Relaxed structures from a DFT study of C on O's site in ZnO (P63mc)

They can include metastable forms and reference structures, such as a clean host or a free molecule. Learned potentials proposed many of the starting structures, and made any amorphous part.

A periodic cell (CO149Zn150, net moment 2 μB), relaxed in HSE06:
300
Lattice="16.2469 0 0 -8.1234 14.0702 0 0 0 15.663" pbc="T T T"
Zn -3.249 7.491 0.004
Zn -0.001 7.506 0
Zn 3.249 7.506 0
Zn 6.496 7.491 0.004
Zn 9.747 7.485 0.001
Zn -4.874 10.283 0.026
Zn -1.626 10.315 0.004
Zn 1.624 10.319 0.001
Zn 4.873 10.315 0.004
Zn 8.122 10.283 0.026
Zn -3.241 13.131 0.007
Zn 0 13.129 -0.001
Zn 3.247 13.129 -0.001
Zn 6.489 13.131 0.007
O 0.002 1.876 1.965
O 3.246 1.875 1.965
O 6.498 1.874 1.978
O 9.747 1.872 1.984
O 12.996 1.874 1.978
O -1.628 4.689 1.982
O 1.624 4.694 1.979
O 4.875 4.69 1.982
O 8.123 4.685 1.983
O 11.371 4.685 1.983
O -3.251 7.5 1.989
O -0.002 7.506 1.985
O 3.249 7.506 1.985
O 6.498 7.5 1.989
O 9.747 7.495 1.987
O -4.876 10.306 2.006
O -1.626 10.317 1.989
O 1.624 10.319 1.987
O 4.873 10.317 1.989
O 8.123 10.306 2.005
O -6.5 13.136 1.964
O -3.247 13.131 1.992
O -0.001 13.13 1.986
O 3.248 13.13 1.986
O 6.494 13.131 1.991
Zn 1.624 0.936 2.596
Zn 4.871 0.94 2.599
Zn 8.121 0.936 2.608
Zn 11.373 0.936 2.608
Zn 14.624 0.94 2.599
Zn 6.498 3.748 2.606
Zn 9.747 3.748 2.608
Zn 12.996 3.748 2.606
Zn 0 3.751 2.594
Zn 3.248 3.751 2.594
Zn -1.624 6.564 2.609
Zn 1.624 6.569 2.607
Zn 4.871 6.564 2.609
Zn 8.122 6.559 2.612
Zn 11.372 6.559 2.612
Zn -3.245 9.374 2.619
Zn 0 9.381 2.612
Zn 3.247 9.381 2.612
Zn 6.493 9.374 2.619
Zn 9.747 9.367 2.624
Zn -4.879 12.194 2.596
Zn -1.624 12.193 2.614
Zn 1.624 12.195 2.613
Zn 4.871 12.193 2.614
Zn 8.127 12.194 2.596
O 1.624 0.945 4.583
O 4.875 0.94 4.585
O 8.122 0.938 4.595
O 11.372 0.938 4.595
O 14.619 0.94 4.585
O -0.002 3.76 4.58
O 3.249 3.76 4.581
O 6.498 3.751 4.592
O 9.747 3.751 4.594
O 12.996 3.751 4.592
O -1.626 6.57 4.595
O 1.624 6.573 4.592
O 4.874 6.57 4.595
O 8.123 6.564 4.597
O 11.372 6.564 4.597
O -3.249 9.381 4.603
O -0.001 9.385 4.598
O 3.248 9.385 4.598
O 6.496 9.381 4.603
O 9.747 9.377 4.607
O -4.876 12.196 4.587
O -1.625 12.196 4.599
O 1.624 12.197 4.599
O 4.872 12.196 4.599
O 8.124 12.196 4.587
Zn -0.007 1.884 5.198
Zn 3.254 1.884 5.198
Zn 6.497 1.876 5.218
Zn 9.747 1.875 5.219
Zn 12.997 1.876 5.218
Zn -1.627 4.693 5.213
Zn 1.624 4.695 5.207
Zn 4.874 4.693 5.213
Zn 8.122 4.688 5.219
Zn 11.372 4.688 5.219
Zn -3.252 7.504 5.222
Zn -0.002 7.508 5.219
Zn 3.249 7.508 5.219
Zn 6.499 7.504 5.222
Zn 9.747 7.5 5.225
Zn -4.875 10.322 5.218
Zn -1.625 10.321 5.225
Zn 1.624 10.321 5.223
Zn 4.873 10.321 5.225
Zn 8.122 10.322 5.218
Zn -6.5 13.137 5.205
Zn -3.252 13.135 5.212
Zn -0.002 13.134 5.224
Zn 3.249 13.134 5.224
Zn 6.5 13.135 5.212
O -0.017 1.895 7.181
O 3.264 1.895 7.181
O 6.498 1.877 7.204
O 9.747 1.875 7.206
O 12.996 1.877 7.204
O -1.632 4.7 7.198
O 1.624 4.701 7.193
O 4.879 4.7 7.198
O 8.123 4.69 7.205
O 11.371 4.69 7.205
O -3.255 7.511 7.207
O -0.003 7.512 7.204
O 3.25 7.512 7.204
O 6.502 7.511 7.207
O 9.747 7.506 7.21
O -4.878 10.327 7.205
O -1.628 10.325 7.211
O 1.624 10.323 7.209
O 4.875 10.325 7.211
O 8.125 10.327 7.205
O -6.5 13.149 7.192
O -3.253 13.137 7.2
O -0.004 13.133 7.211
O 3.251 13.133 7.211
O 6.501 13.137 7.2
Zn 4.871 0.941 7.827
Zn 8.121 0.94 7.831
Zn 11.372 0.94 7.831
Zn 14.623 0.941 7.827
Zn 1.624 0.972 7.769
Zn -0.003 3.767 7.816
Zn 3.251 3.767 7.816
Zn 6.497 3.754 7.827
Zn 9.747 3.751 7.83
Zn 12.997 3.754 7.827
Zn -1.628 6.574 7.826
Zn 1.624 6.575 7.825
Zn 4.875 6.574 7.826
Zn 8.123 6.566 7.831
Zn 11.372 6.566 7.831
Zn -3.255 9.387 7.831
Zn -0.003 9.387 7.831
Zn 3.25 9.387 7.831
Zn 6.502 9.387 7.831
Zn 9.747 9.383 7.831
Zn -4.88 12.204 7.819
Zn -1.633 12.201 7.837
Zn 1.624 12.198 7.833
Zn 4.88 12.201 7.837
Zn 8.127 12.203 7.819
O 1.623 1.022 9.74
O 4.867 0.934 9.816
O 8.12 0.938 9.817
O 11.374 0.938 9.817
O 14.627 0.934 9.816
O 6.496 3.75 9.814
O 9.747 3.749 9.816
O 12.998 3.75 9.814
O -0.006 3.783 9.8
O 3.253 3.783 9.8
O -1.63 6.58 9.812
O 1.624 6.584 9.811
O 4.877 6.58 9.812
O 8.123 6.564 9.816
O 11.371 6.564 9.816
O -3.259 9.391 9.816
O -0.004 9.391 9.817
O 3.251 9.391 9.817
O 6.506 9.391 9.816
O 9.747 9.381 9.817
O -4.9 12.213 9.809
O -1.642 12.203 9.826
O 1.624 12.201 9.82
O 4.889 12.203 9.826
O 8.147 12.213 9.809
Zn -0.009 1.909 10.417
Zn 3.256 1.908 10.417
Zn 6.493 1.873 10.44
Zn 9.747 1.873 10.44
Zn 13.001 1.874 10.44
Zn -1.633 4.705 10.434
Zn 1.624 4.707 10.431
Zn 4.88 4.705 10.434
Zn 8.122 4.687 10.439
Zn 11.372 4.687 10.439
Zn -3.257 7.513 10.437
Zn -0.004 7.514 10.438
Zn 3.251 7.514 10.438
Zn 6.504 7.513 10.437
Zn 9.747 7.504 10.44
Zn -4.885 10.334 10.443
Zn -1.632 10.323 10.442
Zn 1.624 10.323 10.441
Zn 4.879 10.323 10.442
Zn 8.132 10.334 10.442
Zn -0.008 13.132 10.441
Zn 3.255 13.132 10.441
Zn -6.5 13.236 10.382
Zn -3.274 13.132 10.46
Zn 6.521 13.132 10.46
O -0.027 1.933 12.403
O 3.274 1.932 12.403
O 6.485 1.858 12.427
O 9.747 1.863 12.427
O 13.008 1.858 12.427
O -1.637 4.7 12.42
O 1.624 4.71 12.419
O 4.884 4.7 12.42
O 8.121 4.672 12.425
O 11.373 4.672 12.425
O -3.249 7.486 12.423
O -0.003 7.511 12.425
O 3.251 7.511 12.425
O 6.497 7.486 12.423
O 9.747 7.475 12.426
O -4.859 10.251 12.427
O -1.626 10.314 12.429
O 1.624 10.322 12.427
O 4.873 10.315 12.429
O 8.106 10.252 12.427
C -6.499 13.134 12.436
O -0.011 13.125 12.428
O 3.258 13.125 12.428
O -3.295 13.097 12.451
O 6.542 13.097 12.451
Zn 4.849 0.92 13.043
Zn 14.645 0.92 13.043
Zn 1.623 1.012 12.954
Zn 6.492 3.737 13.045
Zn 9.747 3.74 13.049
Zn 13.002 3.737 13.045
Zn -0.007 3.789 13.049
Zn 3.254 3.789 13.049
Zn 8.119 6.547 13.049
Zn 11.375 6.547 13.049
Zn 1.624 6.582 13.049
Zn 1.624 12.198 13.049
Zn 8.117 0.933 13.05
Zn 11.377 0.933 13.05
Zn -1.623 6.568 13.052
Zn 4.87 6.567 13.052
Zn -3.229 9.349 13.06
Zn 6.477 9.349 13.06
Zn 9.747 9.345 13.054
Zn 0.002 9.385 13.053
Zn 3.246 9.385 13.053
Zn -4.895 12.089 13.117
Zn 8.141 12.089 13.117
Zn -1.637 12.19 13.054
Zn 4.884 12.19 13.054
O 1.624 0.94 14.975
O 4.869 0.93 15.031
O 8.121 0.934 15.036
O 11.373 0.934 15.036
O 14.626 0.931 15.031
O 6.495 3.746 15.032
O 9.747 3.744 15.036
O 12.999 3.746 15.032
O 0.001 3.756 15.034
O 3.247 3.756 15.034
O -1.622 6.563 15.038
O 1.624 6.571 15.035
O 4.87 6.563 15.038
O 8.12 6.555 15.037
O 11.375 6.555 15.037
O -3.245 9.367 15.046
O 0 9.381 15.039
O 3.248 9.381 15.039
O 6.493 9.367 15.045
O 9.747 9.363 15.043
O -1.623 12.19 15.039
O 1.624 12.193 15.036
O 4.87 12.19 15.039
O -4.857 12.163 15.09
O 8.105 12.164 15.09
Zn 0.007 1.872 15.638
Zn 3.24 1.872 15.638
Zn -6.5 13.135 15.629
Zn 6.493 1.87 15.654
Zn 9.747 1.869 15.661
Zn 13.001 1.87 15.654
Zn -1.627 4.687 15.66
Zn 1.624 4.695 15.657
Zn 4.874 4.687 15.66
Zn 8.121 4.679 15.659
Zn 11.373 4.679 15.659

A periodic cell (CO149Zn150, charge -1, net moment 1 μB), relaxed in HSE06:
300
Lattice="16.2469 0 0 -8.1234 14.0702 0 0 0 15.663" pbc="T T T"
Zn -0.027 1.9 0.016
Zn 3.275 1.9 0.016
Zn -1.633 4.7 0.005
Zn 1.624 4.692 0.007
Zn 4.881 4.7 0.005
Zn -0.001 7.504 0.004
Zn 3.249 7.504 0.004
Zn 1.624 10.318 0.003
Zn 0.006 13.14 0.001
Zn 3.242 13.14 0.001
O -6.499 13.129 1.931
O -0.018 1.889 2.005
O 3.266 1.889 2.005
O 6.507 1.883 1.982
O 9.747 1.881 1.985
O 12.988 1.883 1.982
O -1.63 4.695 1.993
O 1.624 4.694 1.995
O 4.878 4.695 1.993
O 8.124 4.693 1.986
O 11.371 4.693 1.986
O -3.249 7.501 1.985
O 0 7.503 1.992
O 3.249 7.503 1.992
O 6.498 7.501 1.985
O 9.747 7.502 1.973
O -4.87 10.313 1.966
O -1.619 10.316 1.984
O 1.624 10.318 1.99
O 4.868 10.316 1.984
O 8.118 10.313 1.966
O -3.237 13.138 1.978
O 0.005 13.137 1.988
O 3.243 13.137 1.988
O 6.486 13.138 1.978
Zn 1.624 0.931 2.556
Zn 4.883 0.94 2.605
Zn 8.125 0.942 2.61
Zn 11.37 0.942 2.61
Zn 14.612 0.94 2.605
Zn -0.003 3.759 2.619
Zn 3.251 3.759 2.619
Zn 6.501 3.755 2.612
Zn 9.747 3.756 2.611
Zn 12.994 3.754 2.612
Zn -1.627 6.568 2.616
Zn 1.624 6.566 2.617
Zn 4.875 6.568 2.616
Zn 8.126 6.57 2.607
Zn 11.369 6.57 2.607
Zn -3.251 9.382 2.595
Zn 0 9.379 2.612
Zn 3.248 9.379 2.612
Zn 6.499 9.382 2.595
Zn 9.747 9.384 2.58
Zn -4.88 12.2 2.56
Zn -1.623 12.194 2.6
Zn 1.624 12.194 2.612
Zn 4.871 12.194 2.6
Zn 8.129 12.2 2.56
O 1.624 0.936 4.557
O 4.879 0.94 4.589
O 8.124 0.939 4.597
O 11.371 0.939 4.597
O 14.616 0.94 4.589
O -0.001 3.753 4.604
O 3.249 3.753 4.604
O 6.499 3.752 4.599
O 9.747 3.753 4.598
O 12.995 3.752 4.599
O -1.625 6.562 4.602
O 1.624 6.562 4.603
O 4.873 6.562 4.602
O 8.123 6.565 4.594
O 11.372 6.565 4.594
O -3.244 9.373 4.582
O 0.002 9.375 4.598
O 3.246 9.375 4.598
O 6.492 9.373 4.582
O 9.747 9.373 4.567
O -4.87 12.189 4.556
O -1.618 12.189 4.586
O 1.624 12.191 4.597
O 4.866 12.189 4.586
O 8.118 12.189 4.556
Zn 0.006 1.866 5.205
Zn 3.242 1.866 5.205
Zn 6.497 1.875 5.225
Zn 9.747 1.877 5.224
Zn 12.998 1.875 5.225
Zn -1.625 4.685 5.229
Zn 1.624 4.685 5.232
Zn 4.873 4.685 5.229
Zn 8.123 4.692 5.223
Zn 11.372 4.691 5.223
Zn -3.251 7.504 5.22
Zn -0.001 7.5 5.226
Zn 3.249 7.5 5.226
Zn 6.499 7.504 5.22
Zn 9.747 7.508 5.217
Zn -4.876 10.315 5.185
Zn -1.626 10.315 5.214
Zn 1.624 10.316 5.222
Zn 4.875 10.315 5.214
Zn 8.124 10.315 5.185
Zn -6.499 13.129 5.17
Zn -3.25 13.129 5.191
Zn -0.001 13.132 5.218
Zn 3.249 13.132 5.218
Zn 6.498 13.129 5.191
O -6.499 13.116 7.148
O 0.005 1.862 7.19
O 3.243 1.862 7.19
O 6.497 1.873 7.208
O 9.747 1.875 7.209
O 12.998 1.873 7.208
O -1.62 4.68 7.214
O 1.624 4.679 7.216
O 4.868 4.679 7.214
O 8.122 4.688 7.209
O 11.373 4.688 7.209
O -3.247 7.496 7.205
O 0.001 7.497 7.21
O 3.247 7.497 7.21
O 6.495 7.496 7.205
O 9.747 7.501 7.202
O -4.873 10.297 7.165
O -1.624 10.312 7.198
O 1.624 10.313 7.206
O 4.872 10.312 7.198
O 8.121 10.297 7.165
O -3.238 13.134 7.171
O 0.002 13.132 7.201
O 3.246 13.132 7.201
O 6.486 13.134 7.171
Zn 1.624 0.905 7.828
Zn 4.865 0.93 7.829
Zn 8.12 0.935 7.834
Zn 11.374 0.935 7.834
Zn 14.63 0.93 7.829
Zn 0.003 3.726 7.841
Zn 3.245 3.726 7.841
Zn 6.497 3.747 7.837
Zn 12.998 3.747 7.837
Zn 9.747 3.752 7.835
Zn -1.624 6.557 7.835
Zn 1.624 6.554 7.837
Zn 4.872 6.557 7.835
Zn 8.124 6.567 7.833
Zn 11.371 6.567 7.833
Zn -3.255 9.379 7.826
Zn -0.002 9.376 7.832
Zn 3.251 9.376 7.832
Zn 6.503 9.379 7.826
Zn 9.747 9.386 7.825
Zn -4.87 12.183 7.772
Zn -1.628 12.191 7.821
Zn 1.624 12.192 7.829
Zn 4.876 12.191 7.82
Zn 8.118 12.183 7.772
O -4.83 12.16 9.724
O 8.078 12.16 9.724
O 1.624 0.877 9.796
O 4.867 0.935 9.811
O 8.122 0.939 9.818
O 11.373 0.939 9.818
O 14.628 0.935 9.811
O 0.005 3.72 9.824
O 3.243 3.72 9.824
O 6.499 3.75 9.821
O 12.996 3.75 9.821
O 9.747 3.754 9.819
O -1.622 6.552 9.819
O 1.624 6.55 9.821
O 4.87 6.552 9.819
O 8.125 6.568 9.818
O 11.37 6.568 9.818
O -3.242 9.369 9.808
O 0.003 9.37 9.815
O 3.246 9.37 9.815
O 6.491 9.369 9.808
O 9.747 9.388 9.808
O -1.612 12.186 9.8
O 1.624 12.189 9.812
O 4.86 12.186 9.8
Zn 6.486 1.868 10.445
Zn 9.747 1.876 10.443
Zn 13.009 1.868 10.445
Zn -1.613 4.67 10.444
Zn 1.624 4.668 10.447
Zn 4.861 4.67 10.444
Zn 8.121 4.692 10.444
Zn 11.374 4.692 10.444
Zn -3.246 7.5 10.441
Zn 0.001 7.494 10.442
Zn 3.247 7.494 10.442
Zn 6.494 7.5 10.441
Zn 9.747 7.52 10.444
Zn -4.867 10.331 10.446
Zn -1.626 10.316 10.436
Zn 1.624 10.315 10.439
Zn 4.874 10.316 10.436
Zn 8.115 10.33 10.446
Zn -3.258 13.119 10.425
Zn -0.002 13.13 10.439
Zn 3.25 13.13 10.439
Zn 6.506 13.119 10.424
Zn 0.033 1.826 10.473
Zn 3.215 1.826 10.473
Zn -6.5 13.012 10.47
O 6.502 1.889 12.429
O 9.747 1.887 12.428
O 12.992 1.889 12.429
O -1.629 4.699 12.429
O 1.624 4.701 12.433
O 4.877 4.698 12.429
O 8.126 4.705 12.43
O 11.369 4.705 12.43
O -3.243 7.501 12.425
O 0.002 7.5 12.428
O 3.246 7.5 12.428
O 6.492 7.501 12.425
O 9.747 7.536 12.429
O -4.833 10.317 12.424
O -1.604 10.31 12.423
O 1.624 10.314 12.426
O 4.853 10.31 12.423
O 8.081 10.317 12.424
C -6.499 13.143 12.444
O -3.132 13.15 12.4
O 0.027 13.141 12.422
O 3.221 13.141 12.422
O 6.38 13.15 12.4
O -0.001 1.909 12.45
O 3.249 1.909 12.45
Zn 4.858 0.939 13.039
Zn 8.12 0.943 13.045
Zn 11.375 0.943 13.045
Zn 14.636 0.939 13.039
Zn 6.499 3.76 13.05
Zn 12.995 3.76 13.05
Zn 8.129 6.587 13.045
Zn 11.366 6.587 13.045
Zn -3.238 9.381 13.049
Zn 6.486 9.382 13.049
Zn 9.748 9.45 13.028
Zn -4.824 12.282 12.979
Zn 8.072 12.282 12.979
Zn -0.001 3.762 13.06
Zn 3.249 3.762 13.06
Zn 9.747 3.762 13.05
Zn -1.625 6.567 13.053
Zn 1.624 6.566 13.058
Zn 4.874 6.567 13.053
Zn 0.006 9.371 13.053
Zn 3.242 9.371 13.053
Zn -1.579 12.183 13.055
Zn 1.624 12.189 13.055
Zn 4.827 12.183 13.055
Zn 1.624 0.896 13.156
O 4.884 0.949 15.037
O 8.128 0.942 15.036
O 11.367 0.942 15.036
O 14.611 0.949 15.037
O -0.009 3.776 15.05
O 3.257 3.776 15.05
O 6.503 3.762 15.04
O 9.747 3.759 15.039
O 12.992 3.762 15.04
O -1.625 6.572 15.041
O 1.624 6.571 15.045
O 4.874 6.572 15.041
O 8.124 6.572 15.035
O 11.371 6.572 15.035
O -3.237 9.375 15.038
O 0.004 9.377 15.041
O 3.244 9.377 15.041
O 6.485 9.375 15.038
O 9.748 9.389 15.024
O -4.836 12.19 15.03
O -1.605 12.192 15.043
O 1.624 12.192 15.043
O 4.853 12.193 15.043
O 8.085 12.19 15.03
O 1.624 1.006 15.154
Zn 9.747 7.521 15.645
Zn -4.87 10.33 15.631
Zn 8.118 10.33 15.631
Zn -6.499 13.133 15.556
Zn -3.241 13.139 15.647
Zn 6.489 13.139 15.647
Zn 6.504 1.883 15.655
Zn 9.747 1.883 15.659
Zn 12.991 1.883 15.655
Zn 8.126 4.7 15.661
Zn 11.369 4.7 15.661
Zn -3.252 7.507 15.66
Zn 6.5 7.507 15.66
Zn -1.622 10.319 15.66
Zn 4.87 10.319 15.659

A periodic cell (CO149Zn150, net moment 2 μB), relaxed in DD-r2SCAN (23.1% exact exchange):
300
Lattice="16.1289 0 0 -8.0644 13.968 0 0 0 15.5288" pbc="T T T"
Zn -3.225 7.435 0.002
Zn 6.45 7.435 0.002
Zn -4.839 10.206 0.025
Zn -1.614 10.24 0.002
Zn 1.612 10.244 -0.001
Zn 4.838 10.24 0.002
Zn 8.063 10.206 0.025
Zn -3.217 13.035 0.005
Zn 6.442 13.035 0.005
O 0.002 1.861 1.947
O 3.222 1.861 1.947
O -6.452 13.04 1.947
O 6.451 1.859 1.961
O 9.677 1.857 1.967
O 12.902 1.859 1.961
O 8.064 4.65 1.965
O 11.289 4.65 1.965
O -1.616 4.655 1.965
O 1.612 4.66 1.962
O 4.841 4.655 1.965
O -3.227 7.444 1.972
O 6.452 7.444 1.972
O 9.677 7.439 1.969
O -0.002 7.451 1.968
O 3.226 7.451 1.968
O -4.841 10.229 1.989
O -1.614 10.241 1.972
O 1.612 10.244 1.97
O 4.838 10.241 1.972
O 8.065 10.229 1.989
O -3.223 13.035 1.975
O 0 13.034 1.968
O 3.225 13.034 1.968
O 6.448 13.035 1.975
Zn 1.612 0.929 2.572
Zn 4.835 0.933 2.574
Zn 8.062 0.929 2.584
Zn 11.291 0.929 2.584
Zn 14.518 0.933 2.574
Zn 0 3.723 2.569
Zn 3.224 3.723 2.569
Zn 6.451 3.72 2.582
Zn 9.677 3.719 2.583
Zn 12.902 3.72 2.582
Zn -1.612 6.516 2.585
Zn 1.612 6.521 2.583
Zn 4.836 6.516 2.585
Zn 8.063 6.51 2.587
Zn 11.29 6.51 2.587
Zn -3.221 9.305 2.595
Zn 0 9.312 2.588
Zn 3.224 9.312 2.588
Zn 6.445 9.305 2.595
Zn 9.677 9.296 2.6
Zn -4.844 12.104 2.571
Zn -1.612 12.103 2.589
Zn 1.612 12.106 2.589
Zn 4.836 12.103 2.589
Zn 8.068 12.104 2.571
O 1.612 0.938 4.544
O 4.84 0.932 4.544
O 14.513 0.932 4.544
O -0.002 3.732 4.54
O 3.226 3.732 4.54
O -4.841 12.107 4.547
O 8.065 12.107 4.547
O 8.063 0.93 4.555
O 11.29 0.93 4.555
O 6.451 3.723 4.552
O 9.677 3.722 4.555
O 12.902 3.723 4.552
O -1.614 6.522 4.555
O 1.612 6.525 4.553
O 4.839 6.522 4.555
O 8.064 6.515 4.558
O 11.289 6.515 4.558
O -3.225 9.312 4.564
O -0.001 9.316 4.558
O 3.225 9.316 4.558
O 6.449 9.312 4.564
O 9.677 9.307 4.568
O -1.613 12.106 4.559
O 1.612 12.108 4.56
O 4.837 12.106 4.559
Zn -0.007 1.87 5.15
Zn 3.231 1.87 5.15
Zn 6.45 1.861 5.171
Zn 9.677 1.86 5.172
Zn 12.903 1.861 5.171
Zn -1.615 4.658 5.165
Zn 1.612 4.66 5.159
Zn 4.84 4.658 5.165
Zn 8.064 4.652 5.172
Zn 11.289 4.652 5.172
Zn -3.228 7.449 5.175
Zn 6.453 7.449 5.175
Zn 9.677 7.444 5.179
Zn -0.001 7.453 5.172
Zn 3.226 7.453 5.172
Zn -4.839 10.247 5.17
Zn -1.613 10.246 5.179
Zn 1.612 10.246 5.176
Zn 4.838 10.246 5.179
Zn 8.064 10.247 5.17
Zn -6.452 13.04 5.158
Zn -3.229 13.039 5.164
Zn -0.002 13.037 5.178
Zn 3.226 13.037 5.178
Zn 6.453 13.039 5.164
O -0.018 1.882 7.118
O 3.242 1.882 7.118
O 6.451 1.862 7.143
O 9.677 1.86 7.143
O 12.902 1.863 7.143
O -1.621 4.666 7.135
O 1.612 4.666 7.13
O 4.845 4.666 7.135
O 8.065 4.655 7.143
O 11.289 4.655 7.143
O 9.677 7.45 7.149
O -3.231 7.455 7.145
O -0.002 7.457 7.142
O 3.227 7.457 7.142
O 6.456 7.455 7.145
O -1.616 10.25 7.15
O 1.612 10.247 7.147
O 4.841 10.25 7.15
O -4.843 10.251 7.143
O 8.067 10.251 7.143
O -3.23 13.041 7.137
O -0.004 13.037 7.15
O 3.228 13.037 7.15
O 6.454 13.041 7.137
O -6.452 13.054 7.131
Zn 1.612 0.966 7.696
Zn -0.003 3.74 7.746
Zn 3.228 3.74 7.746
Zn -4.844 12.114 7.749
Zn 8.068 12.114 7.749
Zn 4.836 0.933 7.758
Zn 8.063 0.933 7.762
Zn 11.29 0.933 7.762
Zn 14.517 0.933 7.758
Zn 6.45 3.725 7.758
Zn 9.677 3.723 7.76
Zn 12.903 3.725 7.758
Zn -1.616 6.526 7.757
Zn 1.612 6.527 7.756
Zn 4.84 6.526 7.757
Zn 8.064 6.517 7.762
Zn 11.289 6.517 7.762
Zn -3.231 9.318 7.761
Zn -0.002 9.318 7.762
Zn 3.227 9.318 7.762
Zn 6.455 9.318 7.761
Zn 9.677 9.314 7.761
Zn -1.621 12.112 7.768
Zn 1.612 12.109 7.764
Zn 4.845 12.112 7.768
O 4.831 0.926 9.732
O 8.061 0.93 9.733
O 11.292 0.93 9.733
O 14.522 0.926 9.732
O 1.612 1.018 9.653
O 6.449 3.721 9.73
O 9.677 3.72 9.731
O 12.904 3.721 9.73
O -0.006 3.757 9.715
O 3.23 3.757 9.715
O -1.618 6.533 9.727
O 1.612 6.536 9.727
O 4.842 6.533 9.727
O 8.064 6.514 9.732
O 11.289 6.514 9.732
O -3.235 9.323 9.731
O -0.004 9.323 9.733
O 3.229 9.323 9.733
O 6.46 9.323 9.731
O 9.677 9.311 9.732
O -4.865 12.124 9.724
O -1.631 12.114 9.742
O 1.612 12.112 9.736
O 4.856 12.114 9.742
O 8.09 12.124 9.724
Zn -0.009 1.896 10.325
Zn 3.233 1.896 10.325
Zn 6.446 1.858 10.348
Zn 9.677 1.858 10.349
Zn 12.908 1.858 10.348
Zn -1.621 4.671 10.343
Zn 1.612 4.673 10.339
Zn 4.846 4.671 10.343
Zn 8.064 4.651 10.347
Zn 11.29 4.651 10.347
Zn 9.677 7.448 10.348
Zn -3.233 7.458 10.345
Zn -0.004 7.459 10.346
Zn 3.228 7.459 10.346
Zn 6.458 7.458 10.345
Zn 1.612 10.248 10.349
Zn -0.007 13.036 10.349
Zn 3.232 13.036 10.349
Zn -6.452 13.143 10.282
Zn -1.621 10.247 10.35
Zn 4.845 10.247 10.35
Zn -4.849 10.258 10.35
Zn 8.074 10.258 10.35
Zn -3.251 13.035 10.37
Zn 6.475 13.035 10.37
O 6.438 1.841 12.32
O 9.677 1.847 12.32
O 12.916 1.841 12.32
O -0.028 1.921 12.296
O 3.252 1.921 12.296
O 8.062 4.635 12.318
O 11.292 4.635 12.318
O -1.625 4.666 12.313
O 1.612 4.677 12.312
O 4.85 4.666 12.313
O -3.226 7.429 12.316
O 6.45 7.429 12.316
O 9.677 7.416 12.318
O -0.003 7.457 12.318
O 3.228 7.457 12.318
O -4.822 10.171 12.319
O -1.614 10.239 12.322
O 1.612 10.246 12.32
O 4.839 10.239 12.322
O 8.047 10.172 12.319
C -6.452 13.04 12.33
O -3.274 12.998 12.345
O -0.011 13.029 12.321
O 3.235 13.029 12.321
O 6.498 12.998 12.345
Zn 1.612 1.009 12.839
Zn 4.812 0.911 12.929
Zn 8.058 0.924 12.936
Zn 11.295 0.924 12.936
Zn 14.541 0.911 12.929
Zn 6.445 3.707 12.93
Zn 9.677 3.711 12.935
Zn 12.909 3.707 12.93
Zn -0.007 3.764 12.936
Zn 3.231 3.763 12.936
Zn -1.61 6.519 12.938
Zn 1.612 6.535 12.935
Zn 4.835 6.519 12.938
Zn 8.059 6.497 12.935
Zn 11.294 6.497 12.935
Zn -3.204 9.278 12.946
Zn 0.002 9.317 12.939
Zn 3.222 9.317 12.939
Zn 6.429 9.279 12.946
Zn 9.677 9.273 12.939
Zn -1.625 12.101 12.94
Zn 1.612 12.109 12.935
Zn 4.85 12.101 12.94
Zn -4.856 11.994 13.005
Zn 8.081 11.994 13.005
O 1.612 0.933 14.843
O 4.833 0.923 14.901
O 8.062 0.926 14.907
O 11.291 0.926 14.907
O 14.521 0.923 14.901
O 0.001 3.729 14.905
O 3.223 3.729 14.905
O 6.448 3.717 14.903
O 9.677 3.716 14.907
O 12.906 3.717 14.903
O -1.61 6.514 14.909
O 1.612 6.523 14.906
O 4.834 6.515 14.909
O 8.061 6.506 14.908
O 11.293 6.506 14.908
O -3.221 9.297 14.917
O 0 9.312 14.91
O 3.224 9.312 14.91
O 6.446 9.298 14.917
O 9.677 9.293 14.913
O -1.611 12.1 14.91
O 1.612 12.104 14.906
O 4.835 12.1 14.91
O -4.822 12.073 14.963
O 8.047 12.073 14.963
Zn 0.008 1.858 15.501
Zn 3.216 1.858 15.501
Zn 6.446 1.855 15.517
Zn 9.677 1.854 15.524
Zn 12.908 1.855 15.517
Zn 8.062 4.643 15.523
Zn 11.291 4.643 15.523
Zn -1.615 4.652 15.523
Zn 1.612 4.662 15.521
Zn 4.84 4.652 15.523
Zn 9.677 7.428 15.527
Zn -0.001 7.451 15.526
Zn 3.225 7.451 15.526
Zn -6.452 13.04 15.493
Zn 0 13.033 15.526
Zn 3.224 13.033 15.526
